Relaxed structures from a DFT study of one N2 molecule in hydrogenated amorphous silicon nitride (SiN:H) with 20% H (modelled as Si44N62H26)

They can include metastable forms, forms that only their symmetry keeps from distorting, and reference structures, such as a clean host or a free molecule. Many lattices were held, and may come from another functional. Learned potentials proposed many of the starting structures, and made any amorphous part.

A cell of the film with one added N2 (26 H, 64 N and 44 Si atoms), relaxed in r2SCAN+rVV10:
134
Lattice="11.4759 -0.229 0.0506 -0.2291 11.1888 0.0693 0.0506 0.0698 11.2441" pbc="T T T"
N 0.956 3.992 0.122
N 9.572 6.954 0.111
Si 1.273 8.465 0.086
N 10.657 1.525 0.303
H 2.944 1.792 0.296
Si 6.797 8.523 0.347
N 8.265 9.478 0.341
N 1.147 6.812 0.522
H 0.17 9.282 0.632
N 5.538 9.703 0.559
N 2.812 9.013 0.707
H 8.849 3.767 0.831
N 9.835 4.032 0.912
N 2.618 1.95 1.247
H 6.105 6.652 1.45
Si 1.53 3.262 1.567
H 5.044 1.166 1.721
N 6.642 7.482 1.684
Si 10.435 1.216 1.947
Si 8.795 9.742 2.04
Si 1.26 6.302 2.151
N 4.663 0.395 2.278
Si 5.495 10.174 2.273
H 9.095 1.621 2.44
N 1.993 4.724 2.389
Si 9.913 4.875 2.421
Si 2.844 9.025 2.447
N 10.284 10.668 2.381
Si 2.949 0.796 2.498
N 0.231 2.419 2.52
N 8.302 5.587 2.712
N 11.088 6.151 2.724
N 9.073 8.228 2.785
N 1.829 10.457 2.801
H 4.873 6.343 2.915
Si 7.736 7.187 2.926
N 7.207 10.239 2.881
N 2.216 7.484 2.982
H 2.75 4.693 3.068
N 4.501 8.999 3.095
Si 0.162 10.453 3.461
Si 10.33 7.431 3.66
N 2.478 1.855 3.809
Si 5.151 7.495 3.805
N 9.757 4.021 3.983
Si 0.802 2.064 4.061
H 4.73 0.816 4.259
Si 8.549 5.19 4.35
N 6.792 7.381 4.424
N 11.198 8.748 4.365
H 7.332 1.73 4.544
Si 2.547 7.27 4.641
Si 7.442 10.652 4.605
N 0.388 0.48 4.654
N 6.852 0.896 4.876
N 9.51 6.559 4.907
N 9.234 -0.012 4.987
H 9.745 10.489 5.056
N 4.396 0.811 5.226
H 7.419 4.813 5.168
H 5.45 4.88 5.2
N 4.172 7.113 5.154
N 0.487 3.285 5.265
N 1.756 5.908 5.325
Si 3.078 1.774 5.397
N 2.086 8.76 5.359
Si 10.306 3.612 5.548
N 3.31 3.438 5.789
Si 1.799 4.26 5.829
Si 0.48 8.846 5.893
H 2.773 9.112 6.018
N 7.025 9.592 5.963
N 8.937 2.686 6.106
Si 7.105 7.877 6.125
Si 5.745 1.162 6.162
Si 4.848 4.062 6.266
Si 0.601 0.427 6.38
Si 9.229 1.022 6.362
Si 9.925 6.448 6.55
N 6.006 2.822 6.632
N 2.061 1.228 6.656
Si 4.34 6.843 6.834
N -0.026 7.447 6.792
N 10.354 4.774 6.902
Si 1.386 6.491 6.919
Si 7.643 3.339 7.115
H 7.53 4.802 7.133
N 8.443 7.174 7.075
N 0.379 10.027 7.086
N 10.733 0.928 7.188
N 5.788 7.621 7.343
N 5.518 0.048 7.519
N 7.982 0.669 7.465
N 1.472 4.77 7.536
N 4.348 5.207 7.476
N 2.796 7.345 7.5
Si 6.823 10.436 7.487
H 2.275 1.536 7.601
H 8.177 7.117 8.058
Si 11.241 4.318 8.38
Si 3.024 4.842 8.552
H 4.383 2.028 8.683
N 7.992 2.966 8.764
Si 0.239 9.786 8.813
Si 10.803 1.102 8.892
N 7.182 9.512 8.905
Si 5.059 0.77 9.041
Si 5.942 8.233 8.964
Si 7.931 1.308 9.088
H 3.154 3.503 9.137
N 10.926 2.817 9.244
Si 2.818 7.697 9.159
N 0.618 0.25 9.317
H 10.013 8.039 9.28
N 10.114 9.053 9.323
H 7.769 3.67 9.459
N 9.311 0.421 9.641
N 11.336 5.448 9.569
N 4.303 8.5 9.565
N 1.433 8.707 9.593
H 3.009 0.003 9.758
N 2.676 6.015 9.76
Si 8.721 9.903 9.892
N 6.51 0.992 9.973
N 3.743 11.148 10.171
H 0.798 0.352 10.319
N 6.687 7.456 10.285
Si 1.148 5.647 10.585
H 6.311 6.565 10.601
H 6.552 0.324 10.748
N 9.037 6.275 10.774
Si 4.111 9.63 10.907
H 10.035 1.046 10.99
Si 10.932 3.219 10.995

A cell of the film with one added N2 (26 H, 64 N and 44 Si atoms), relaxed in r2SCAN+rVV10:
134
Lattice="11.0636 -0.2972 -0.3035 -0.2843 11.68 0.162 -0.305 0.1654 11.3436" pbc="T T T"
N 9.343 0.93 0.162
Si 2.923 8.094 0.376
N 4.603 8.724 0.384
N 6.308 4.746 0.589
N 1.027 0.401 0.708
N 1.395 5.24 0.724
N 6.465 0.118 0.809
Si 4.863 1.002 0.915
N 10.39 3.434 0.989
Si 0.962 3.624 0.99
Si 1.732 10.702 1.013
Si 6.763 3.103 1.126
H 9.926 4.327 1.091
H 5.56 5.142 1.165
Si 10.513 8.124 1.225
H 9.16 8.661 1.425
Si 9.587 2.04 1.47
N 3.333 11.519 1.472
H 7.074 9.113 1.664
H 8.985 10.575 1.83
N 2.355 7.456 1.978
N 0.559 9.681 1.996
N 5.499 2.283 2.054
N 1.943 2.716 2.118
N 8.172 2.754 2.127
N 10.639 6.64 2.092
Si 4.941 8.764 2.114
Si 1.151 6.184 2.156
Si 1.197 1.161 2.297
N 6.459 9.418 2.434
H 7.721 5.387 2.513
Si 6.798 11.114 2.474
N 8.461 11.126 2.509
N 10.695 1.228 2.579
H 4.97 7.355 2.589
H 3.764 4.289 3.206
N 3.712 9.5 3.188
Si 3.272 11.201 3.155
N 8.383 5.221 3.276
H 7.835 8.201 3.262
Si 2.415 3.717 3.437
Si 9.508 6.498 3.441
Si 9.826 0.1 3.488
N 1.279 5.052 3.51
N 1.594 11.556 3.487
Si 2.649 8.173 3.575
Si 0.604 10.14 3.64
Si 5.832 1.742 3.699
Si 8.474 3.551 3.707
N 6.75 0.254 3.783
N 4.279 0.756 3.845
N 8.687 7.953 3.775
N 10.294 10.343 4.15
H 3.278 7.152 4.435
N 1.247 8.76 4.445
N 7.215 2.798 4.591
N 10.032 3.462 4.585
N 10.554 6.229 4.769
Si 9.143 9.221 4.816
N 9.223 0.784 4.945
N 2.372 2.752 4.872
Si 0.227 5.008 4.931
Si 3.574 1.535 5.133
Si 7.684 -0.011 5.236
H 4.867 3.486 5.288
H 6.918 9.399 5.31
N 5.025 2.478 5.375
N 7.742 9.989 5.427
Si 9.981 2.146 5.745
Si 0.311 7.913 5.667
N 5.812 5.838 5.808
N 6.189 6.871 5.975
N 10.133 8.595 6.062
Si 6.616 2.356 6.167
N 1.262 4.84 6.314
Si 1.838 3.248 6.446
N 3.292 0.629 6.55
H -0.091 11.54 6.469
N 6.86 0.63 6.652
H 2.567 11.392 6.695
H 9.027 2.449 6.845
N 0.471 2.284 6.872
N 1.38 7.507 6.897
H 1.822 9.989 6.851
H 6.805 3.303 7.267
N 3.268 3.178 7.471
Si 10.158 9.563 7.487
N -0.246 11.424 7.471
Si 1.564 5.975 7.566
H 7.865 9.165 7.65
Si 1.701 8.896 7.827
Si 3.528 1.503 7.987
N 3.269 5.981 8.04
Si 0.551 1.14 8.182
N 8.61 9.517 8.245
H 4.737 9.731 8.236
Si 6.322 0.06 8.329
N 5.162 1.384 8.647
Si 3.694 4.427 8.589
N 3.175 8.716 8.641
H 9.514 1.063 8.748
N 0.315 9.177 8.797
N 5.432 10.097 8.89
N 2.126 1.329 9.023
N 10.468 1.107 9.12
N 0.679 5.753 9.053
H -0.215 6.238 9.087
Si 3.652 7.169 9.229
N 5.276 4.249 9.253
H 3.154 9.43 9.382
N 7.599 0.028 9.532
N 5.295 7.149 9.789
Si 8.224 10.156 9.779
Si 5.336 2.616 9.906
N 2.675 4.21 9.937
H 7.45 5.656 9.885
H 0.144 2.949 10.219
Si 6.02 5.536 10.235
Si 2.381 2.539 10.318
Si 5.537 8.881 10.322
Si 0.039 9.416 10.431
Si 1.702 5.542 10.464
N 9.837 10.355 10.456
N 2.638 6.969 10.611
Si 10.409 0.36 10.703
H 10.573 6.837 10.745
N 7.184 9.133 10.754
N 3.977 2.127 10.934
N 6.727 2.506 10.885
N 10.37 7.813 10.925
Si 7.395 0.902 11.027
N 0.84 2.87 10.967
H 7.682 8.314 11.106
N 1.649 9.676 11.14

A cell of the film with one added N2 (26 H, 64 N and 44 Si atoms), relaxed in r2SCAN+rVV10:
134
Lattice="11.0636 -0.2972 -0.3035 -0.2843 11.68 0.162 -0.305 0.1654 11.3436" pbc="T T T"
N 9.339 0.931 0.16
Si 2.92 8.095 0.372
N 4.599 8.727 0.38
N 6.291 4.744 0.593
N 1.023 0.403 0.703
N 1.392 5.241 0.722
N 6.462 0.118 0.805
Si 4.86 1.001 0.911
N 10.385 3.435 0.983
Si 0.958 3.626 0.986
Si 1.728 10.703 1.008
Si 6.758 3.103 1.125
H 9.922 4.329 1.085
H 5.531 5.125 1.162
Si 10.509 8.124 1.219
H 9.155 8.66 1.418
Si 9.582 2.042 1.466
N 3.329 11.52 1.467
H 7.074 9.111 1.665
H 8.983 10.576 1.827
N 2.352 7.457 1.976
N 0.554 9.682 1.991
N 5.495 2.281 2.051
N 1.939 2.717 2.115
N 8.167 2.756 2.125
N 10.635 6.641 2.086
Si 4.938 8.765 2.109
Si 1.148 6.185 2.153
Si 1.192 1.163 2.293
N 6.456 9.419 2.431
H 7.705 5.397 2.525
Si 6.795 11.114 2.469
N 8.458 11.126 2.506
N 10.691 1.231 2.576
H 4.967 7.355 2.582
Si 3.269 11.201 3.149
H 3.759 4.288 3.205
N 3.709 9.501 3.183
N 8.38 5.224 3.275
H 7.831 8.2 3.261
Si 2.408 3.717 3.434
Si 9.506 6.5 3.436
Si 9.822 0.102 3.485
N 1.273 5.053 3.506
N 1.591 11.557 3.482
Si 2.649 8.173 3.572
Si 0.601 10.141 3.634
Si 5.827 1.74 3.696
Si 8.468 3.554 3.705
N 6.747 0.253 3.78
N 4.275 0.754 3.843
N 8.686 7.956 3.77
N 10.292 10.346 4.145
H 3.28 7.154 4.434
N 1.246 8.762 4.44
N 7.207 2.802 4.589
N 10.025 3.465 4.584
N 10.552 6.234 4.764
Si 9.142 9.224 4.81
N 9.22 0.785 4.943
N 2.366 2.752 4.87
Si 0.222 5.011 4.928
Si 3.566 1.532 5.13
Si 7.68 -0.011 5.232
H 4.852 3.481 5.279
H 6.909 9.407 5.266
N 5.018 2.476 5.373
N 7.736 9.986 5.421
Si 9.975 2.149 5.744
Si 0.311 7.916 5.663
N 10.133 8.6 6.057
Si 6.611 2.355 6.163
N 1.258 4.844 6.309
Si 1.834 3.252 6.444
N 3.286 0.63 6.549
H -0.088 11.546 6.464
N 6.855 0.63 6.648
N 7.324 6.556 6.713
H 2.559 11.393 6.698
H 9.02 2.451 6.843
H 1.82 9.99 6.847
N 0.466 2.29 6.871
N 1.377 7.509 6.894
N 8.178 5.951 7.091
H 6.793 3.302 7.265
N 3.264 3.183 7.47
Si 10.158 9.57 7.482
N -0.245 11.43 7.465
Si 1.56 5.977 7.562
H 7.86 9.204 7.63
Si 1.698 8.897 7.824
Si 3.524 1.507 7.984
N 3.265 5.983 8.038
Si 0.549 1.145 8.18
N 8.608 9.528 8.236
H 4.729 9.736 8.235
Si 6.318 0.062 8.326
N 5.16 1.388 8.642
Si 3.694 4.431 8.588
N 3.17 8.72 8.642
H 9.511 1.07 8.746
N 0.312 9.183 8.792
N 5.427 10.099 8.887
N 2.124 1.334 9.021
N 0.681 5.746 9.049
N 10.465 1.108 9.118
H -0.254 6.147 9.075
N 5.279 4.253 9.248
Si 3.649 7.171 9.226
H 3.144 9.43 9.387
N 7.596 0.031 9.528
N 5.291 7.15 9.789
Si 8.221 10.159 9.773
Si 5.336 2.619 9.903
N 2.684 4.214 9.943
H 7.447 5.659 9.914
H 0.139 2.938 10.217
Si 6.013 5.538 10.241
Si 2.382 2.543 10.316
Si 5.534 8.882 10.318
Si 0.035 9.417 10.426
Si 1.701 5.541 10.462
N 9.833 10.355 10.452
N 2.634 6.97 10.607
Si 10.404 0.359 10.701
H 10.573 6.84 10.733
N 7.182 9.134 10.747
N 3.978 2.126 10.93
N 6.725 2.508 10.883
N 10.367 7.813 10.918
Si 7.392 0.904 11.023
N 0.84 2.876 10.962
H 7.68 8.315 11.098
N 1.646 9.677 11.136

A cell of the film with one added N2 (26 H, 64 N and 44 Si atoms), relaxed in r2SCAN+rVV10:
134
Lattice="11.0636 -0.2972 -0.3035 -0.2843 11.68 0.162 -0.305 0.1654 11.3436" pbc="T T T"
N 9.346 0.948 0.16
Si 2.925 8.094 0.385
N 4.6 8.736 0.393
N 6.259 4.738 0.624
N 1.029 0.4 0.709
N 1.39 5.237 0.72
N 6.462 0.116 0.805
Si 4.857 0.998 0.915
H 9.899 4.276 0.865
Si 0.97 3.619 0.999
Si 1.73 10.698 1.013
Si 6.749 3.098 1.139
N 10.421 3.44 1.095
H 5.487 5.092 1.196
Si 10.51 8.12 1.229
H 9.158 8.658 1.427
Si 9.589 2.039 1.485
N 3.33 11.513 1.474
H 7.077 9.1 1.676
H 8.981 10.568 1.814
N 2.352 7.45 1.982
N 0.559 9.677 1.994
N 5.488 2.27 2.06
N 1.947 2.709 2.123
N 8.163 2.748 2.126
N 10.638 6.638 2.095
Si 4.941 8.761 2.119
Si 1.146 6.176 2.16
Si 1.198 1.155 2.301
N 6.459 9.414 2.439
H 7.697 5.391 2.542
Si 6.797 11.109 2.467
N 8.46 11.121 2.493
N 10.698 1.216 2.584
H 4.971 7.35 2.588
H 3.769 4.277 3.21
N 3.711 9.493 3.192
Si 3.27 11.191 3.157
N 8.375 5.217 3.289
H 7.831 8.186 3.264
Si 2.416 3.714 3.443
Si 9.505 6.487 3.444
Si 9.824 0.083 3.48
N 1.29 5.053 3.52
N 1.593 11.549 3.49
Si 2.651 8.164 3.579
Si 0.604 10.131 3.638
Si 5.828 1.729 3.701
Si 8.474 3.548 3.708
N 6.75 0.243 3.78
N 8.685 7.943 3.776
N 4.278 0.741 3.853
N 10.29 10.328 4.144
H 3.284 7.147 4.441
N 1.247 8.754 4.445
N 7.215 2.787 4.589
N 10.032 3.454 4.589
N 10.556 6.224 4.771
Si 9.14 9.21 4.815
N 9.223 0.766 4.935
N 2.371 2.747 4.876
Si 0.228 5.003 4.937
Si 3.571 1.525 5.135
Si 7.682 -0.021 5.233
H 6.904 9.405 5.24
H 4.862 3.475 5.274
N 5.023 2.469 5.368
N 7.732 9.975 5.42
Si 9.982 2.126 5.734
Si 0.311 7.908 5.666
N 10.132 8.591 6.064
Si 6.615 2.346 6.161
N 1.266 4.84 6.322
Si 1.842 3.247 6.451
H -0.082 11.532 6.465
N 3.295 0.628 6.557
N 6.856 0.622 6.65
H 2.575 11.388 6.708
H 9.011 2.382 6.823
N 0.47 2.283 6.873
N 1.387 7.513 6.893
H 1.817 9.995 6.854
H 6.776 3.296 7.261
N 3.277 3.182 7.471
Si 10.156 9.562 7.487
N -0.242 11.421 7.467
Si 1.586 5.984 7.561
H 7.861 9.183 7.646
Si 1.698 8.9 7.827
Si 3.533 1.508 7.99
N 3.293 5.99 8.032
Si 0.555 1.136 8.18
N 8.875 4.496 8.174
N 8.607 9.527 8.244
Si 6.321 0.065 8.334
H 4.716 9.75 8.256
Si 3.705 4.436 8.587
H 9.519 1.041 8.744
N 5.166 1.394 8.653
N 3.165 8.724 8.653
N 0.309 9.173 8.799
N 5.422 10.109 8.903
N 2.128 1.332 9.022
N 10.472 1.095 9.117
N 9.182 4.007 9.125
N 0.705 5.806 9.055
H -0.104 6.423 9.095
Si 3.654 7.178 9.231
N 5.28 4.265 9.273
H 3.127 9.427 9.405
N 7.602 0.037 9.533
N 5.288 7.165 9.803
Si 8.223 10.161 9.781
Si 5.333 2.626 9.915
N 2.663 4.213 9.92
H 7.423 5.724 10.005
H 0.133 2.948 10.224
Si 2.375 2.543 10.313
Si 5.991 5.556 10.282
Si 5.532 8.894 10.332
Si 0.034 9.415 10.434
Si 1.712 5.551 10.466
N 9.834 10.356 10.462
N 2.656 6.967 10.624
Si 10.41 0.363 10.706
H 10.577 6.835 10.755
N 7.182 9.142 10.757
N 3.97 2.132 10.938
N 6.722 2.512 10.894
N 10.364 7.81 10.925
Si 7.396 0.91 11.029
N 0.835 2.873 10.966
H 7.677 8.318 11.102
N 1.647 9.672 11.141

A cell of the film with one added N2 (26 H, 64 N and 44 Si atoms), relaxed in r2SCAN+rVV10:
134
Lattice="11.0636 -0.2972 -0.3035 -0.2843 11.68 0.162 -0.305 0.1654 11.3436" pbc="T T T"
N 9.332 0.892 0.16
Si 2.913 8.102 0.373
N 4.59 8.749 0.381
N 6.19 4.609 0.496
N 1.008 0.419 0.704
N 1.399 5.246 0.735
N 6.458 0.117 0.799
Si 4.86 1.004 0.903
N 10.369 3.413 0.909
Si 0.958 3.629 0.976
Si 1.725 10.723 1.003
Si 6.756 3.056 1.099
H 9.945 4.306 1.124
H 5.408 4.957 1.051
Si 10.523 8.149 1.225
Si 9.575 2.027 1.44
N 7.059 6.911 1.39
H 9.173 8.692 1.429
N 3.31 11.552 1.47
H 6.999 9.159 1.704
H 8.957 10.574 1.839
N 5.496 2.269 2.046
N 2.338 7.479 1.977
N 0.566 9.709 1.998
N 1.922 2.727 2.124
N 8.167 2.728 2.116
N 10.656 6.671 2.092
Si 4.855 8.878 2.119
H 8.182 5.149 2.239
Si 1.155 6.197 2.16
Si 1.169 1.18 2.297
N 6.611 6.659 2.381
N 6.39 9.471 2.473
Si 6.777 11.148 2.484
N 8.439 11.122 2.524
N 10.667 1.239 2.573
H 4.738 7.501 2.626
H 3.747 4.295 3.203
N 8.564 5.136 3.178
N 3.641 9.58 3.2
Si 3.228 11.266 3.16
H 7.902 8.235 3.251
Si 2.396 3.726 3.441
Si 9.554 6.502 3.442
Si 9.811 0.106 3.491
N 1.259 5.059 3.513
N 1.561 11.599 3.502
Si 2.639 8.205 3.573
Si 0.598 10.161 3.644
Si 5.823 1.762 3.701
Si 8.513 3.503 3.713
N 6.737 0.276 3.797
N 4.262 0.801 3.844
N 8.711 7.944 3.799
N 10.284 10.353 4.151
H 3.285 7.198 4.437
N 1.232 8.774 4.446
N 7.216 2.815 4.589
N 10.048 3.431 4.626
N 10.561 6.232 4.79
Si 9.15 9.227 4.831
N 2.363 2.77 4.882
Si 0.22 5.003 4.946
N 9.218 0.781 4.956
Si 3.569 1.563 5.144
Si 7.676 -0.012 5.238
H 6.905 9.414 5.213
H 4.867 3.507 5.296
N 5.027 2.5 5.386
N 7.729 9.983 5.416
Si 0.317 7.921 5.675
Si 9.988 2.123 5.779
N 10.142 8.606 6.071
Si 6.624 2.362 6.167
N 1.257 4.844 6.325
N 3.291 0.638 6.547
Si 1.831 3.254 6.459
H -0.074 11.546 6.491
N 6.856 0.632 6.646
H 2.582 11.394 6.682
N 0.478 2.279 6.897
H 9.031 2.414 6.88
N 1.39 7.513 6.898
H 1.828 9.997 6.857
H 6.829 3.306 7.266
N 3.259 3.18 7.476
Si 10.166 9.565 7.495
N -0.24 11.429 7.491
Si 1.568 5.98 7.57
H 7.872 9.174 7.622
Si 1.708 8.899 7.83
Si 3.531 1.503 7.988
N 3.273 5.988 8.036
Si 0.566 1.14 8.204
N 8.611 9.515 8.229
H 4.726 9.734 8.232
Si 6.319 0.057 8.315
N 5.167 1.381 8.631
Si 3.712 4.434 8.576
N 3.177 8.722 8.65
H 9.526 1.119 8.767
N 0.32 9.171 8.798
N 5.429 10.096 8.879
N 2.14 1.332 9.035
N 10.48 1.115 9.142
N 0.698 5.737 9.058
H -0.248 6.108 9.093
N 5.311 4.236 9.18
Si 3.65 7.171 9.232
H 3.152 9.433 9.394
N 7.604 0.025 9.506
N 5.29 7.143 9.794
Si 8.219 10.154 9.757
Si 5.359 2.618 9.882
H 7.451 5.654 9.931
N 2.739 4.234 9.961
H 0.139 2.83 10.241
Si 6.008 5.51 10.204
Si 2.414 2.56 10.314
Si 5.537 8.884 10.317
Si 0.041 9.411 10.427
N 9.834 10.342 10.439
Si 1.716 5.533 10.472
N 2.632 6.976 10.613
Si 10.392 0.331 10.705
N 7.181 9.158 10.741
H 10.589 6.84 10.764
N 4.004 2.127 10.916
N 6.751 2.478 10.854
N 0.883 2.911 10.945
N 10.375 7.816 10.931
Si 7.391 0.876 11.006
H 7.669 8.356 11.135
N 1.645 9.69 11.138

A cell of the film with one added N2 (26 H, 64 N and 44 Si atoms), relaxed in r2SCAN+rVV10:
134
Lattice="11.0636 -0.2972 -0.3035 -0.2843 11.68 0.162 -0.305 0.1654 11.3436" pbc="T T T"
H 7.986 8.323 -0.106
N 9.327 0.974 0.166
N 8.669 6.057 0.441
Si 2.914 8.101 0.386
N 4.598 8.72 0.394
N 6.108 4.662 0.53
N 1.024 0.41 0.729
N 1.371 5.242 0.736
N 6.451 0.125 0.806
H 9.892 4.257 0.792
Si 4.842 0.999 0.923
Si 0.957 3.624 1.023
N 7.868 6.624 0.97
Si 1.742 10.719 1.022
Si 6.699 3.103 1.124
N 10.411 3.46 1.135
H 5.385 5.084 1.115
Si 10.565 8.149 1.279
Si 9.564 2.058 1.499
H 9.22 8.714 1.467
N 3.324 11.517 1.498
H 7.073 9.103 1.691
H 8.98 10.614 1.808
N 2.352 7.456 1.991
N 0.609 9.7 2.031
N 5.465 2.267 2.067
N 1.939 2.716 2.135
N 8.132 2.795 2.117
Si 4.935 8.764 2.124
Si 1.147 6.183 2.182
N 10.662 6.668 2.162
Si 1.185 1.166 2.323
N 6.451 9.425 2.445
Si 6.786 11.12 2.467
N 8.45 11.142 2.499
N 10.68 1.231 2.594
H 4.968 7.356 2.603
H 7.41 5.574 3.125
H 3.767 4.276 3.225
N 3.709 9.501 3.205
Si 3.265 11.201 3.181
H 7.835 8.215 3.261
N 8.322 5.256 3.446
Si 9.808 0.101 3.494
Si 2.411 3.719 3.456
N 1.293 5.061 3.537
Si 9.497 6.505 3.496
N 1.591 11.582 3.532
Si 2.644 8.178 3.59
Si 5.813 1.734 3.708
Si 8.443 3.562 3.718
Si 0.614 10.161 3.675
N 6.739 0.251 3.78
N 8.671 7.961 3.796
N 4.275 0.75 3.876
N 10.279 10.346 4.153
H 3.272 7.154 4.449
N 1.252 8.776 4.475
N 7.182 2.794 4.59
N 10.023 3.461 4.569
N 10.562 6.236 4.801
Si 9.132 9.228 4.832
N 9.2 0.786 4.948
N 2.352 2.749 4.882
Si 0.219 5.01 4.944
Si 7.662 -0.008 5.239
Si 3.551 1.53 5.152
H 6.896 9.419 5.239
H 4.823 3.486 5.312
N 4.996 2.482 5.402
N 7.721 9.99 5.43
Si 9.956 2.154 5.737
Si 0.31 7.924 5.687
N 10.124 8.604 6.075
Si 6.592 2.359 6.174
N 1.237 4.837 6.334
Si 1.804 3.241 6.45
H -0.107 11.544 6.476
N 3.254 0.618 6.56
N 6.833 0.633 6.651
H 2.54 11.376 6.697
H 8.998 2.468 6.83
N 0.437 2.282 6.869
N 1.363 7.514 6.924
H 1.796 9.993 6.872
H 6.793 3.308 7.27
N 3.217 3.16 7.476
Si 10.145 9.57 7.5
N -0.264 11.428 7.477
Si 1.53 5.977 7.582
H 7.848 9.191 7.66
Si 1.682 8.904 7.851
Si 3.486 1.489 7.997
N 3.234 5.976 8.052
Si 0.515 1.149 8.186
H 4.73 9.732 8.235
Si 6.298 0.067 8.33
N 8.597 9.537 8.252
Si 3.631 4.41 8.584
N 5.12 1.368 8.652
N 3.16 8.724 8.653
H 9.478 1.069 8.757
N 0.294 9.184 8.819
N 5.423 10.096 8.891
N 2.085 1.324 9.037
N 10.436 1.13 9.116
N 0.637 5.769 9.073
H -0.222 6.317 9.108
N 5.208 4.211 9.211
Si 3.629 7.171 9.232
H 3.151 9.436 9.396
N 7.588 0.07 9.517
H 7.339 5.528 9.828
N 5.272 7.144 9.786
Si 8.216 10.204 9.775
Si 5.287 2.603 9.906
N 2.614 4.204 9.939
H 0.138 3.054 10.221
Si 5.918 5.487 10.202
Si 2.337 2.531 10.332
Si 5.529 8.885 10.325
Si 1.673 5.555 10.475
Si 0.033 9.455 10.451
N 9.827 10.395 10.466
N 2.619 6.974 10.619
Si 10.409 0.41 10.713
H 10.583 6.875 10.765
N 7.163 9.21 10.752
N 3.935 2.115 10.943
N 6.685 2.512 10.881
Si 7.379 0.924 11.022
N 0.787 2.862 10.989
N 10.412 7.849 10.977
N 1.654 9.701 11.145

A cell of the film with one added N2 (26 H, 64 N and 44 Si atoms), relaxed in r2SCAN+rVV10:
134
Lattice="11.0636 -0.2972 -0.3035 -0.2843 11.68 0.162 -0.305 0.1654 11.3436" pbc="T T T"
N 9.329 0.887 0.165
Si 2.91 8.101 0.377
N 4.587 8.748 0.385
N 6.191 4.608 0.496
N 1.005 0.42 0.706
N 1.399 5.244 0.741
N 6.456 0.115 0.803
Si 4.859 1.003 0.905
N 10.368 3.409 0.909
Si 0.957 3.628 0.978
H 5.405 4.952 1.048
Si 1.722 10.724 1.006
Si 6.756 3.055 1.1
H 9.944 4.303 1.121
Si 10.522 8.148 1.227
Si 9.573 2.024 1.443
N 7.044 6.91 1.418
H 9.171 8.69 1.431
N 3.307 11.553 1.473
H 6.995 9.157 1.706
H 8.954 10.57 1.845
N 5.496 2.269 2.049
N 2.336 7.479 1.981
N 0.563 9.71 2
N 1.919 2.726 2.129
N 8.166 2.727 2.118
N 10.656 6.671 2.096
Si 4.851 8.879 2.123
H 8.186 5.148 2.239
Si 1.154 6.196 2.164
Si 1.166 1.18 2.3
N 6.589 6.639 2.401
N 6.387 9.47 2.477
Si 6.775 11.147 2.487
N 8.437 11.12 2.529
N 10.665 1.238 2.577
H 4.731 7.504 2.634
H 3.744 4.293 3.206
N 8.566 5.134 3.179
N 3.637 9.582 3.203
Si 3.225 11.268 3.163
H 7.902 8.234 3.252
Si 2.394 3.725 3.445
Si 9.554 6.502 3.445
Si 9.808 0.105 3.495
N 1.258 5.058 3.517
N 1.558 11.599 3.504
Si 2.638 8.205 3.576
Si 0.596 10.16 3.647
Si 5.822 1.762 3.704
Si 8.513 3.502 3.715
N 6.734 0.276 3.8
N 4.26 0.803 3.846
N 8.709 7.942 3.802
N 10.282 10.352 4.155
H 3.284 7.199 4.441
N 1.229 8.774 4.449
N 7.215 2.815 4.592
N 10.046 3.43 4.63
N 10.56 6.232 4.794
Si 9.148 9.225 4.833
N 2.361 2.77 4.887
Si 0.218 5.002 4.95
N 9.216 0.78 4.96
Si 3.568 1.563 5.147
Si 7.674 -0.013 5.241
H 6.903 9.413 5.215
H 4.867 3.506 5.3
N 5.026 2.5 5.39
N 7.726 9.981 5.419
Si 0.316 7.921 5.679
Si 9.986 2.122 5.784
N 10.14 8.605 6.074
Si 6.623 2.36 6.17
N 1.254 4.844 6.328
Si 1.829 3.254 6.464
H -0.079 11.546 6.496
N 3.29 0.638 6.551
N 6.855 0.63 6.649
H 2.578 11.395 6.686
N 0.476 2.278 6.902
H 9.029 2.413 6.884
N 1.39 7.513 6.901
H 1.826 9.997 6.861
H 6.829 3.305 7.268
N 3.257 3.181 7.482
Si 10.164 9.563 7.499
N -0.243 11.429 7.496
Si 1.566 5.98 7.574
H 7.87 9.171 7.624
Si 1.706 8.899 7.833
Si 3.53 1.503 7.991
N 3.27 5.987 8.042
Si 0.566 1.139 8.209
N 8.608 9.511 8.232
H 4.724 9.732 8.235
Si 6.318 0.055 8.318
N 5.167 1.381 8.633
Si 3.714 4.434 8.581
N 3.175 8.722 8.654
H 9.526 1.127 8.774
N 0.319 9.172 8.8
N 5.427 10.094 8.882
N 2.14 1.332 9.039
N 10.48 1.114 9.149
N 0.701 5.731 9.062
H -0.268 6.037 9.092
N 5.315 4.235 9.178
Si 3.647 7.171 9.237
H 3.149 9.433 9.398
N 7.602 0.022 9.51
N 5.287 7.142 9.798
Si 8.216 10.15 9.761
Si 5.362 2.617 9.883
H 7.451 5.659 9.933
N 2.751 4.236 9.973
Si 6.008 5.51 10.205
Si 2.417 2.562 10.318
H 0.135 2.801 10.252
Si 5.535 8.882 10.322
Si 0.04 9.408 10.43
N 9.831 10.338 10.443
Si 1.716 5.529 10.478
N 2.628 6.976 10.616
Si 10.387 0.325 10.71
N 7.178 9.153 10.746
H 10.591 6.839 10.763
N 4.007 2.124 10.918
N 6.753 2.476 10.857
N 0.888 2.918 10.943
N 10.374 7.813 10.933
Si 7.388 0.873 11.009
H 7.665 8.352 11.142
N 1.643 9.69 11.141
